Relaxed structures from a DFT study of interstitial N in Si (Fd-3m)

They can include metastable forms and reference structures, such as a clean host or a free molecule. Learned potentials proposed many of the starting structures, and made any amorphous part.

A periodic cell (NSi256, charge +1), relaxed in r2SCAN:
257
Lattice="-10.8885 10.8885 10.8885 10.8885 -10.8885 10.8885 10.8885 10.8885 -10.8885" pbc="T T T"
Si 10.88 10.892 -10.871
Si 9.518 9.526 -9.519
Si 12.247 9.525 -6.814
Si 9.514 12.26 -6.814
Si 8.152 8.162 -5.462
Si 13.614 8.159 -5.464
Si 10.881 10.892 -5.464
Si 5.441 5.445 -5.436
Si 9.529 4.084 -4.082
Si 6.805 6.807 -4.082
Si 12.249 6.79 -4.117
Si 4.082 9.527 -4.082
Si 9.511 9.527 -4.117
Si 6.792 12.256 -4.102
Si 4.082 14.982 -4.083
Si 4.101 4.125 -4.015
Si 13.606 5.428 -2.755
Si 10.866 8.144 -2.782
Si 8.15 10.885 -2.755
Si 5.453 2.731 -2.681
Si 10.89 2.723 -2.72
Si 16.337 2.727 -2.725
Si 8.164 5.443 -2.722
Si 2.715 5.47 -2.683
Si 5.444 8.168 -2.72
Si 2.721 10.889 -2.722
Si 5.449 13.615 -2.725
Si 2.728 16.307 -2.683
Si 14.973 1.364 -1.365
Si 12.253 4.088 -1.366
Si 9.529 6.808 -1.374
Si 14.974 6.784 -1.411
Si 6.809 9.532 -1.366
Si 12.222 9.501 -1.446
Si 4.085 12.251 -1.365
Si 9.505 12.252 -1.411
Si 4.088 1.366 -1.33
Si 9.546 1.365 -1.34
Si 20.403 1.367 -1.335
Si 1.355 4.095 -1.335
Si 6.816 4.094 -1.338
Si 4.087 6.824 -1.34
Si 1.356 14.953 -1.34
Si 4.088 17.682 -1.335
Si 1.355 20.411 -1.33
Si 13.57 8.123 -0.095
Si 10.844 10.848 -0.095
Si 5.452 -0.004 0.018
Si 10.901 -0.003 0.01
Si 16.319 0.003 0.01
Si 2.718 2.73 0.018
Si 8.176 2.725 0.012
Si 13.613 2.728 -0.005
Si 5.447 5.454 0.012
Si 10.888 5.451 -0.007
Si 2.718 8.18 0.01
Si 8.172 8.166 -0.007
Si 5.449 10.891 -0.005
Si 2.725 13.597 0.01
Si -0.004 16.323 0.012
Si 2.725 19.047 0.018
Si 9.539 -1.367 1.366
Si 1.348 1.374 1.371
Si 6.814 1.363 1.369
Si 12.259 1.364 1.361
Si 17.681 1.367 1.366
Si 4.084 4.092 1.369
Si 9.537 4.091 1.364
Si 14.966 4.094 1.359
Si 1.354 6.818 1.366
Si 6.812 6.815 1.364
Si 12.255 6.81 1.354
Si 4.086 9.538 1.361
Si 9.531 9.534 1.354
Si 1.357 12.239 1.361
Si 6.816 12.245 1.359
Si 4.089 14.959 1.366
Si 1.359 17.685 1.369
Si 2.722 0 2.72
Si 8.177 -0.003 2.722
Si 13.61 0 2.724
Si 19.043 0.004 2.722
Si 5.449 2.728 2.721
Si 10.899 2.727 2.719
Si 16.322 2.732 2.723
Si -0.029 2.75 2.719
Si 2.718 5.455 2.722
Si 8.175 5.453 2.721
Si 13.605 5.453 2.724
Si -0.011 8.177 2.723
Si 5.448 8.177 2.719
Si 10.892 8.17 2.713
Si 2.722 10.889 2.724
Si 8.174 10.884 2.724
Si -0.005 13.6 2.719
Si 5.454 13.6 2.723
Si 2.725 16.322 2.722
Si -0.006 19.05 2.721
Si 14.968 -4.087 4.088
Si 6.817 -1.372 4.075
Si 12.255 -1.365 4.082
Si 17.68 -1.362 4.074
Si 4.085 1.363 4.074
Si 9.54 1.362 4.074
Si 14.965 1.366 4.082
Si 1.35 4.096 4.075
Si 6.812 4.091 4.077
Si 12.252 4.088 4.088
Si -1.385 6.824 4.078
Si 4.083 6.819 4.074
Si 9.533 6.812 4.091
Si 1.356 9.534 4.082
Si 6.809 9.53 4.088
Si -1.366 12.247 4.088
Si 4.087 12.243 4.082
Si -4.09 14.966 4.091
Si 1.36 14.958 4.074
Si -1.369 17.686 4.077
Si 4.093 17.681 4.075
Si 12.136 9.415 4.295
Si 8.179 -2.736 5.431
Si 13.609 -2.726 5.449
Si 5.451 -0.004 5.425
Si 10.898 0 5.437
Si 16.322 0 5.437
Si -2.736 2.736 5.431
Si 2.718 2.729 5.425
Si 8.18 2.727 5.427
Si 13.611 2.726 5.449
Si -0.015 5.457 5.431
Si 5.448 5.458 5.427
Si -2.75 8.18 5.436
Si 2.722 8.177 5.437
Si -0.004 10.887 5.449
Si 5.447 10.89 5.449
Si 2.721 13.6 5.436
Si -0.005 16.319 5.427
Si 10.891 5.443 5.453
Si 8.165 8.169 5.453
Si -2.722 13.608 5.453
Si 13.621 8.109 5.559
Si -5.388 10.878 5.559
Si 10.831 10.899 5.56
Si 6.812 -4.091 6.79
Si 12.249 -4.094 6.805
Si 4.086 -1.364 6.779
Si 9.539 -1.367 6.787
Si 1.357 1.364 6.779
Si 6.82 1.361 6.771
Si 12.25 1.361 6.806
Si -1.369 4.091 6.79
Si 4.083 4.099 6.771
Si 9.526 4.081 6.807
Si -4.09 6.811 6.809
Si 1.354 6.818 6.787
Si 6.803 6.805 6.807
Si -1.372 9.528 6.805
Si 4.083 9.528 6.806
Si 1.36 12.249 6.806
Si 6.815 12.249 6.805
Si 4.089 14.959 6.787
Si 12.231 6.764 6.874
Si -6.802 9.524 6.869
Si 9.485 9.509 6.874
Si -4.042 12.268 6.874
Si 5.446 -2.724 8.138
Si 2.721 0 8.129
Si 8.182 0.004 8.133
Si -0.003 2.725 8.138
Si 5.466 2.744 8.106
Si 2.725 5.46 8.133
Si 10.875 -8.154 8.203
Si 8.165 -5.444 8.164
Si 10.883 -2.726 8.164
Si 10.887 2.72 8.168
Si -2.722 5.444 8.164
Si 8.167 5.446 8.166
Si -5.432 8.154 8.203
Si -0.005 8.161 8.164
Si 5.442 8.166 8.168
Si 10.879 8.157 8.207
Si -8.167 10.889 8.214
Si -2.697 10.882 8.206
Si 2.722 10.889 8.167
Si 8.14 10.895 8.206
Si 4.109 1.388 9.443
Si 6.801 -6.793 9.532
Si 9.514 -4.079 9.532
Si 6.826 -1.364 9.478
Si 12.246 -1.363 9.524
Si 9.522 1.357 9.522
Si -4.071 4.079 9.532
Si 1.358 4.105 9.478
Si 6.802 4.081 9.515
Si -1.358 6.793 9.532
Si 4.079 6.801 9.522
Si 1.359 9.525 9.524
Si 6.786 9.524 9.549
Si 9.516 6.794 9.55
Si -4.072 9.522 9.553
Si 5.487 0.04 10.793
Si 2.762 2.766 10.793
Si 8.15 -8.152 10.901
Si 5.428 -5.424 10.886
Si 10.874 -5.429 10.901
Si 8.145 -2.707 10.886
Si 10.882 -0.003 10.884
Si -2.702 2.707 10.886
Si 8.159 2.722 10.882
Si -5.431 5.429 10.901
Si 0.015 5.424 10.886
Si 5.444 5.438 10.882
Si -2.707 8.152 10.901
Si 2.719 8.161 10.884
Si 8.156 8.163 10.901
Si 3.92 -1.198 11.996
Si 1.523 1.198 11.996
Si 9.516 -1.356 12.247
Si 6.8 1.355 12.242
Si 4.076 4.079 12.242
Si 1.365 6.795 12.247
Si 4.072 9.524 12.25
Si 9.482 -6.761 12.256
Si 6.7 -3.978 12.251
Si -1.257 3.978 12.251
Si 9.519 4.073 12.253
Si -4.039 6.761 12.256
Si 6.795 6.798 12.253
Si -6.793 9.514 12.26
N 2.722 0 12.553
Si 8.096 -5.375 13.604
Si 5.266 -2.545 13.591
Si 8.157 0.005 13.612
Si 0.177 2.545 13.591
Si 5.44 2.718 13.602
Si -2.653 5.375 13.604
Si 2.726 5.436 13.612
Si 8.157 5.435 13.61
Si -5.417 8.138 13.607
Si 0.01 8.156 13.612
Si 5.433 8.162 13.608
Si 2.721 0 14.248
Si 6.786 -6.782 14.966
Si 4.052 -4.045 14.968
Si 6.767 -1.33 14.968
Si -1.324 1.331 14.968
Si 1.391 4.045 14.968
Si -4.061 4.065 14.966
Si -1.343 6.783 14.966
Si 4.195 1.474 15.184
Si 5.43 -5.417 16.325
Si -2.695 2.709 16.325
Si -5.431 5.431 16.32
Si 0.013 5.417 16.325
Si 2.711 2.779 16.448
Si -1.356 4.078 17.697
Si 1.357 1.365 17.757

A periodic cell (NSi256, net moment 1 μB), relaxed in r2SCAN:
257
Lattice="-10.8885 10.8885 10.8885 10.8885 -10.8885 10.8885 10.8885 10.8885 -10.8885" pbc="T T T"
Si 10.881 10.891 -10.874
Si 9.518 9.526 -9.52
Si 12.247 9.525 -6.814
Si 9.515 12.26 -6.813
Si 8.152 8.163 -5.46
Si 13.615 8.158 -5.463
Si 10.882 10.892 -5.462
Si 5.439 5.443 -5.43
Si 9.527 4.081 -4.082
Si 6.805 6.807 -4.081
Si 12.249 6.787 -4.118
Si 4.082 9.526 -4.082
Si 9.512 9.527 -4.115
Si 6.792 12.256 -4.101
Si 4.082 14.986 -4.083
Si 4.096 4.133 -4
Si 13.608 5.43 -2.753
Si 10.867 8.142 -2.783
Si 8.151 10.888 -2.753
Si 5.454 2.73 -2.683
Si 10.89 2.724 -2.718
Si 8.165 5.442 -2.721
Si 2.717 5.479 -2.674
Si 5.446 8.169 -2.718
Si 2.722 10.888 -2.722
Si 5.448 13.617 -2.726
Si 2.724 16.306 -2.68
Si 12.253 4.09 -1.364
Si 9.53 6.807 -1.373
Si 14.973 6.787 -1.407
Si 6.812 9.532 -1.364
Si 12.222 9.495 -1.446
Si 4.086 12.251 -1.365
Si 9.506 12.255 -1.407
Si 4.086 1.364 -1.335
Si 9.549 1.364 -1.336
Si 20.405 1.368 -1.338
Si 1.354 4.094 -1.338
Si 6.816 4.091 -1.338
Si 4.086 6.831 -1.333
Si 1.357 14.95 -1.336
Si 4.089 17.683 -1.338
Si 1.358 20.412 -1.335
Si 13.579 8.134 -0.092
Si 10.849 10.849 -0.103
Si 5.451 -0.003 0.015
Si 10.904 -0.003 0.013
Si 16.314 0.002 0.015
Si 2.719 2.729 0.015
Si 8.179 2.727 0.015
Si 13.615 2.729 -0.006
Si 5.449 5.455 0.013
Si 10.892 5.456 -0.002
Si 2.719 8.185 0.015
Si 8.178 8.169 -0.003
Si 5.452 10.893 -0.003
Si 2.724 13.594 0.013
Si -0.006 16.32 0.015
Si 2.724 19.047 0.015
Si 4.093 -1.371 1.37
Si 14.957 -1.366 1.365
Si 1.347 1.374 1.37
Si 6.814 1.362 1.368
Si 12.262 1.365 1.363
Si 17.681 1.368 1.366
Si 4.084 4.092 1.368
Si 9.538 4.094 1.366
Si 14.967 4.097 1.358
Si 1.353 6.818 1.366
Si 6.815 6.816 1.365
Si 12.257 6.822 1.355
Si 4.088 9.542 1.365
Si 9.541 9.535 1.354
Si 1.356 12.236 1.363
Si 6.821 12.245 1.359
Si 4.091 14.959 1.366
Si 1.359 17.684 1.368
Si 2.72 0.001 2.719
Si 8.178 -0.004 2.721
Si 13.609 0 2.728
Si 19.043 0.003 2.721
Si -0.028 2.749 2.718
Si 5.45 2.728 2.722
Si 10.902 2.729 2.72
Si 16.322 2.734 2.723
Si 2.718 5.455 2.721
Si 8.178 5.457 2.727
Si 13.607 5.459 2.722
Si -0.013 8.177 2.723
Si 5.451 8.178 2.72
Si 10.904 8.184 2.728
Si 2.722 10.89 2.728
Si 8.181 10.886 2.723
Si -0.008 13.597 2.72
Si 5.457 13.6 2.723
Si 2.725 16.321 2.721
Si -0.006 19.049 2.722
Si 6.818 -1.373 4.075
Si 12.254 -1.368 4.083
Si 17.679 -1.363 4.074
Si 4.085 1.363 4.075
Si 9.542 1.362 4.073
Si 14.965 1.367 4.083
Si 1.35 4.095 4.075
Si 6.814 4.092 4.078
Si 12.254 4.093 4.087
Si -1.385 6.823 4.079
Si 4.084 6.819 4.074
Si 9.539 6.818 4.092
Si 1.355 9.533 4.083
Si 6.815 9.531 4.087
Si -1.371 12.245 4.087
Si 4.089 12.245 4.083
Si 1.359 14.956 4.073
Si -1.37 17.685 4.078
Si 12.154 9.43 4.3
Si 8.181 -2.738 5.431
Si 13.61 -2.729 5.448
Si 5.452 -0.005 5.425
Si 10.898 -0.001 5.437
Si 16.322 0 5.437
Si -2.736 2.736 5.431
Si 2.718 2.728 5.426
Si 8.182 2.727 5.426
Si 13.611 2.729 5.449
Si -0.015 5.457 5.431
Si 5.447 5.458 5.428
Si -2.753 8.181 5.434
Si 2.721 8.176 5.437
Si -0.007 10.888 5.449
Si 5.451 10.889 5.448
Si 2.722 13.601 5.437
Si -0.005 16.316 5.426
Si 10.894 5.448 5.455
Si 13.614 8.112 5.544
Si 8.168 8.171 5.458
Si -5.39 10.884 5.544
Si -2.726 13.605 5.455
Si 10.827 10.872 5.561
Si 6.813 -4.091 6.79
Si 12.249 -4.1 6.801
Si 4.086 -1.365 6.781
Si 9.539 -1.367 6.788
Si 1.358 1.364 6.782
Si 6.823 1.361 6.77
Si 12.25 1.362 6.807
Si -1.369 4.091 6.791
Si 4.083 4.098 6.774
Si 9.529 4.083 6.806
Si -4.09 6.811 6.809
Si 1.354 6.818 6.787
Si 6.803 6.805 6.807
Si -1.376 9.528 6.805
Si 4.084 9.528 6.806
Si 1.359 12.249 6.807
Si 6.822 12.25 6.801
Si 4.089 14.96 6.788
Si 12.24 6.767 6.872
Si -6.802 9.524 6.854
Si 9.477 9.514 6.888
Si -4.045 12.259 6.872
Si 5.448 -2.726 8.139
Si 2.722 0 8.133
Si 8.18 0.002 8.135
Si -0.004 2.726 8.139
Si 5.468 2.743 8.105
Si 2.722 5.459 8.136
Si 10.882 -8.161 8.193
Si 8.169 -5.447 8.16
Si 10.884 -2.73 8.16
Si 10.886 2.72 8.17
Si -2.723 5.445 8.164
Si 8.168 5.445 8.167
Si -5.437 8.159 8.196
Si -0.007 8.162 8.163
Si 5.441 8.164 8.171
Si 10.88 8.156 8.206
Si -8.167 10.888 8.204
Si -2.696 10.886 8.209
Si 2.722 10.888 8.166
Si 8.131 10.893 8.215
Si 5.452 13.614 8.16
Si 4.115 1.388 9.442
Si 6.801 -6.793 9.53
Si 9.515 -4.08 9.53
Si 6.823 -1.363 9.481
Si 12.246 -1.365 9.522
Si 9.52 1.357 9.524
Si -4.071 4.077 9.533
Si 1.355 4.104 9.481
Si 6.803 4.08 9.516
Si -1.356 6.792 9.533
Si 4.078 6.798 9.524
Si 9.519 6.794 9.55
Si 1.359 9.524 9.524
Si 4.086 12.252 9.522
Si -4.073 9.521 9.551
Si 6.779 9.524 9.556
Si 5.476 0.031 10.797
Si 2.761 2.761 10.786
Si 8.152 -8.153 10.899
Si 5.432 -5.424 10.884
Si 10.874 -5.431 10.899
Si 8.145 -2.71 10.884
Si 10.881 -0.005 10.883
Si -2.699 2.714 10.89
Si 8.154 2.718 10.887
Si -5.431 5.431 10.899
Si 0.007 5.42 10.89
Si 5.441 5.432 10.885
Si -2.709 8.153 10.899
Si 2.717 8.158 10.885
Si 8.155 8.161 10.901
Si 3.916 -1.194 12.026
Si 1.536 1.186 11.987
Si 9.513 -1.357 12.246
Si 6.788 1.353 12.244
Si 4.075 4.069 12.243
Si 1.365 6.789 12.247
Si 9.482 -6.761 12.258
Si 6.7 -3.978 12.255
Si -1.257 3.979 12.266
Si 9.516 4.072 12.255
Si -4.044 6.765 12.258
Si 6.794 6.795 12.253
Si -1.349 9.52 12.254
N 2.726 -0.004 12.558
Si 8.097 -5.375 13.602
Si 5.266 -2.545 13.574
Si 8.151 0.003 13.611
Si 0.207 2.515 13.57
Si 5.426 2.706 13.617
Si -2.659 5.38 13.599
Si 2.724 5.429 13.612
Si 8.153 5.432 13.615
Si -5.421 8.142 13.605
Si 0.01 8.153 13.611
Si 5.432 8.159 13.609
Si 2.498 0.224 14.253
Si 6.787 -6.782 14.967
Si 4.058 -4.04 14.964
Si 6.761 -1.337 14.964
Si -1.303 1.322 14.964
Si 1.399 4.024 14.964
Si -4.057 4.064 14.966
Si 6.792 4.071 14.98
Si -6.794 6.792 14.963
Si -1.343 6.778 14.966
Si 4.079 6.795 14.976
Si 4.18 1.456 15.188
Si 5.429 -5.414 16.322
Si -2.684 2.702 16.313
Si -5.429 5.429 16.319
Si 0.019 5.405 16.313
Si 2.738 2.783 16.449
Si 1.36 1.362 17.739
Si -1.353 4.074 17.693

A periodic cell (NSi256, charge -1), relaxed in r2SCAN:
257
Lattice="-10.8885 10.8885 10.8885 10.8885 -10.8885 10.8885 10.8885 10.8885 -10.8885" pbc="T T T"
Si 10.889 8.168 -8.167
Si 8.17 10.893 -8.167
Si 9.527 6.808 -6.806
Si 14.969 6.803 -6.8
Si 6.807 9.532 -6.806
Si 8.167 8.171 -5.445
Si 5.447 10.892 -5.441
Si 9.525 4.092 -4.091
Si 14.972 4.081 -4.081
Si 6.802 6.813 -4.085
Si 12.261 6.805 -4.093
Si 4.083 9.531 -4.08
Si 9.528 9.532 -4.083
Si 6.811 12.255 -4.083
Si 4.085 14.968 -4.079
Si 10.881 2.743 -2.71
Si 2.718 5.445 -2.719
Si 8.173 5.449 -2.736
Si 13.616 5.446 -2.722
Si 5.444 8.168 -2.719
Si 10.909 8.17 -2.742
Si 2.721 10.886 -2.713
Si 8.163 10.891 -2.718
Si 5.443 13.605 -2.715
Si 2.72 16.328 -2.72
Si 9.525 1.363 -1.359
Si 6.818 4.073 -1.386
Si 12.252 4.095 -1.354
Si 17.695 4.079 -1.362
Si 4.087 6.8 -1.359
Si 9.558 6.806 -1.394
Si 6.801 9.531 -1.355
Si 1.359 14.967 -1.357
Si 4.081 17.69 -1.36
Si 14.962 1.382 -1.343
Si 1.368 9.519 -1.347
Si 4.084 12.242 -1.35
Si 2.716 2.648 -0.077
Si 10.882 0.009 0.015
Si 8.167 2.72 -0.002
Si 13.611 2.738 0.015
Si 5.462 5.42 -0.031
Si 0.02 5.462 0.023
Si 10.894 5.451 -0.001
Si 2.731 8.154 0.015
Si 8.209 8.164 -0.049
Si 0.003 10.881 0.011
Si 5.426 10.872 0.026
Si 2.716 13.603 0.008
Si 8.163 13.606 0.003
Si 5.443 16.328 0.001
Si 2.72 19.052 0
Si 4.112 3.958 1.236
Si 6.883 6.778 1.281
Si 4.076 -1.363 1.365
Si 9.526 -1.368 1.367
Si 14.972 -1.358 1.359
Si 6.817 1.34 1.354
Si 1.359 1.36 1.357
Si 12.253 1.365 1.369
Si 17.695 1.362 1.358
Si -1.35 4.09 1.365
Si 9.542 4.074 1.355
Si 14.975 4.091 1.369
Si 1.407 6.792 1.404
Si 12.251 6.809 1.363
Si -1.339 9.509 1.382
Si 4.085 9.492 1.403
Si 9.525 9.527 1.356
Si 1.37 12.233 1.378
Si 6.8 12.244 1.365
Si 4.082 14.966 1.362
Si 1.36 17.692 1.362
Si 2.798 5.291 2.582
Si 5.559 8.117 2.639
Si 5.433 -2.722 2.735
Si 10.89 -2.726 2.724
Si 16.333 -2.717 2.721
Si 2.719 0.002 2.722
Si 8.173 -0.011 2.726
Si 13.614 0 2.724
Si 0.016 2.739 2.732
Si 5.458 2.697 2.701
Si 10.895 2.718 2.727
Si 16.338 2.725 2.724
Si 8.185 5.431 2.708
Si 13.61 5.445 2.725
Si -2.708 5.452 2.73
Si 10.886 8.168 2.721
Si 8.16 10.883 2.727
Si -0.005 13.612 2.72
Si 5.44 13.605 2.728
Si 2.723 16.331 2.721
Si 0.042 8.179 2.769
Si 2.708 10.866 2.765
Si 4.249 6.596 3.821
Si 9.526 -4.085 4.086
Si 14.959 -4.069 4.081
Si 1.36 -1.359 4.085
Si 6.805 -1.363 4.089
Si 12.251 -1.362 4.084
Si 9.541 1.345 4.084
Si -1.354 1.369 4.078
Si 4.087 1.361 4.079
Si 14.975 1.363 4.085
Si 6.838 4.048 4.064
Si -4.075 4.086 4.083
Si 1.404 4.105 4.07
Si 12.251 4.083 4.088
Si -1.347 6.818 4.093
Si 9.528 6.801 4.08
Si 14.975 6.799 4.079
Si -4.081 9.527 4.08
Si 6.803 9.507 4.077
Si 12.248 9.526 4.082
Si 4.077 12.246 4.09
Si 9.525 12.247 4.08
Si -1.439 12.324 4.077
Si 1.36 14.97 4.08
Si 6.803 14.967 4.085
Si 1.22 9.681 4.16
N 2.967 7.486 4.328
Si 5.445 -5.446 5.448
Si 10.887 -5.445 5.447
Si 16.311 -5.422 5.446
Si 2.727 -2.719 5.442
Si 8.168 -2.723 5.449
Si 13.606 -2.716 5.448
Si 0 0.006 5.444
Si 5.445 0.002 5.446
Si 10.896 -0.008 5.448
Si -2.712 2.73 5.446
Si 2.729 2.726 5.439
Si 8.184 2.701 5.436
Si 13.612 2.72 5.448
Si -5.442 5.441 5.445
Si 5.492 5.405 5.416
Si 10.886 5.441 5.446
Si 0.041 5.48 5.447
Si -2.721 8.171 5.449
Si 8.168 8.161 5.443
Si 13.608 8.152 5.433
Si 5.428 10.867 5.443
Si 10.885 10.888 5.442
Si 2.717 13.611 5.449
Si 8.162 13.604 5.445
Si -2.773 13.66 5.444
Si 0.004 16.335 5.438
Si -0.125 11.013 5.474
Si 2.46 8.376 5.611
Si 14.963 -6.801 6.803
Si 6.808 -4.085 6.81
Si 12.247 -4.081 6.809
Si 4.086 -1.359 6.807
Si 9.528 -1.361 6.812
Si 1.366 1.367 6.802
Si 6.803 1.368 6.806
Si 12.251 1.359 6.811
Si -1.336 4.1 6.788
Si 4.081 4.104 6.789
Si 9.522 4.081 6.805
Si -4.08 6.803 6.805
Si 6.796 6.802 6.793
Si 12.248 6.801 6.806
Si 9.526 9.524 6.804
Si -1.393 9.551 6.824
Si 6.798 12.234 6.795
Si -4.096 12.254 6.798
Si 1.339 12.275 6.82
Si 1.277 6.854 6.92
Si 4.054 9.567 6.854
Si 10.886 -8.166 8.165
Si 8.171 -5.445 8.172
Si 5.448 -2.72 8.17
Si 10.889 -2.721 8.176
Si 2.723 0.004 8.165
Si 8.165 0.005 8.169
Si 0.003 2.728 8.162
Si 5.433 2.738 8.159
Si 10.885 2.721 8.168
Si -2.717 5.441 8.163
Si 2.715 5.464 8.165
Si 8.158 5.45 8.162
Si -5.447 8.159 8.164
Si -0.081 8.193 8.244
Si 5.432 8.169 8.158
Si 10.886 8.163 8.166
Si -2.748 10.899 8.18
Si 2.702 10.924 8.2
Si 8.163 10.885 8.164
Si -5.452 13.606 8.154
Si 5.445 13.604 8.165
Si 12.244 -6.805 9.528
Si 4.087 -4.082 9.53
Si 9.534 -4.087 9.537
Si 1.365 -1.359 9.525
Si 6.81 -1.36 9.533
Si -1.359 1.365 9.525
Si 4.083 1.367 9.524
Si 9.531 1.357 9.535
Si -4.08 4.081 9.525
Si 1.365 4.089 9.522
Si 6.802 4.086 9.525
Si 4.081 6.81 9.529
Si 9.524 6.804 9.525
Si -4.098 9.522 9.535
Si 1.346 9.541 9.547
Si 6.8 9.522 9.52
Si 12.248 9.523 9.525
Si -6.806 12.2 9.477
Si 9.525 12.248 9.526
Si -1.411 6.808 9.571
Si 8.173 -8.162 10.893
Si 5.45 -5.444 10.89
Si 2.724 -2.721 10.888
Si 8.176 -2.718 10.896
Si 0 0.001 10.887
Si 5.441 0.004 10.885
Si 2.718 2.724 10.887
Si 8.164 2.724 10.887
Si -0.005 5.445 10.887
Si 5.442 5.448 10.888
Si 10.886 5.446 10.887
Si -2.756 8.165 10.919
Si 2.718 8.171 10.889
Si 8.163 8.168 10.886
Si -5.453 10.88 10.887
Si 5.443 10.891 10.884
Si 10.886 10.886 10.888
Si 4.085 -1.36 12.249
Si 1.361 1.361 12.249
Si 6.804 1.36 12.247
Si -1.363 4.082 12.25
Si 4.08 4.084 12.247
Si 9.526 4.085 12.248
Si 1.359 6.804 12.248
Si 6.804 6.808 12.248
Si 9.525 9.526 12.248
Si 6.814 -4.084 12.251
Si -4.104 6.802 12.27
Si 5.447 -2.724 13.608
Si 2.72 -0.001 13.61
Si 8.166 0 13.606
Si -0.002 2.722 13.611
Si 5.44 2.725 13.608
Si -2.725 5.442 13.615
Si 2.72 5.446 13.61
Si 8.163 5.449 13.61
Si 4.08 1.361 14.969
Si 1.359 4.084 14.971
Si 6.771 4.117 14.969
Si 5.442 -0.004 16.325
Si 2.719 2.722 16.331
Si 4.084 -1.383 17.673
Si 1.358 1.358 17.69
Si -1.365 4.079 17.692
Si 2.718 -0.034 19.021
